Relaxed structures: P21/m HfSe3(001) on Fd-3m C(111)

3 cells of HfSe3(001) on 11 of C(111), with [1-10] along [2-31]; the film is strained by +2.5% and −2.0% in the plane and +0.6% along its normal. The learned potential PET-MAD placed the film on the substrate, for up to three pairs of terminations. DFT then relaxed up to 6 Å on each side of the interface, with the rest of the substrate held and the rest of the film rigid, and the same atoms of each slab alone.

The strained slab of P21/m HfSe3(001) alone (18 Hf and 54 Se atoms), relaxed in r2SCAN+rVV10:
72
Lattice="-1.2582 6.5379 0 -8.8076 -2.1793 0 0 0 38.4" pbc="T T F"
Se -8.675 -0.741 6.625
Se -3.222 2.891 6.625
Se -6.577 4.344 6.625
Se -4.4 -0.022 6.652
Se -7.755 1.431 6.652
Se -2.302 5.063 6.652
Hf -6.541 -0.391 8.269
Hf -1.089 3.24 8.269
Hf -4.444 4.693 8.269
Se -2.132 0.703 9.22
Se -5.487 2.156 9.22
Se -8.843 3.609 9.22
Se -4.861 -1.117 10.249
Se -8.216 0.336 10.249
Se -2.764 3.968 10.249
Hf -0.455 -0.023 11.195
Hf -3.811 1.429 11.195
Hf -7.166 2.882 11.195
Se -2.577 -0.406 12.814
Se -5.932 1.047 12.814
Se -1.694 1.785 12.847
Se -9.287 2.5 12.814
Se -5.049 3.238 12.847
Se -8.404 4.691 12.847
Se -4.812 -1.043 16.089
Se -8.167 0.41 16.089
Se -3.94 1.155 16.124
Se -7.295 2.607 16.124
Se -2.715 4.043 16.089
Se -1.843 6.24 16.124
Hf -6.061 0.77 17.744
Hf -9.416 2.222 17.744
Hf -3.964 5.855 17.744
Se -1.654 1.864 18.687
Se -5.009 3.317 18.687
Se -8.364 4.77 18.687
Se -4.382 0.046 19.718
Se -7.737 1.499 19.718
Se -2.285 5.131 19.718
Hf -8.783 -1.039 20.663
Hf -3.33 2.594 20.663
Hf -6.686 4.046 20.663
Se -6.666 -0.683 22.315
Se -2.097 0.758 22.283
Se -5.452 2.211 22.283
Se -1.214 2.95 22.315
Se -8.807 3.664 22.283
Se -4.569 4.402 22.315
Se -8.912 -1.313 25.593
Se -4.332 0.122 25.558
Se -7.687 1.575 25.558
Se -3.46 2.319 25.593
Se -6.815 3.772 25.593
Se -2.234 5.207 25.558
Hf -2.225 0.481 27.212
Hf -5.581 1.934 27.212
Hf -8.936 3.387 27.212
Se -6.627 -0.608 28.156
Se -1.175 3.025 28.156
Se -4.53 4.477 28.156
Se -3.903 1.205 29.187
Se -7.259 2.658 29.187
Se -1.806 6.29 29.187
Hf -8.302 0.119 30.134
Hf -2.85 3.751 30.134
Hf -6.205 5.204 30.134
Se -7.083 -1.702 31.751
Se -6.171 0.473 31.775
Se -9.526 1.926 31.775
Se -1.631 1.93 31.751
Se -4.986 3.383 31.751
Se -4.074 5.558 31.775
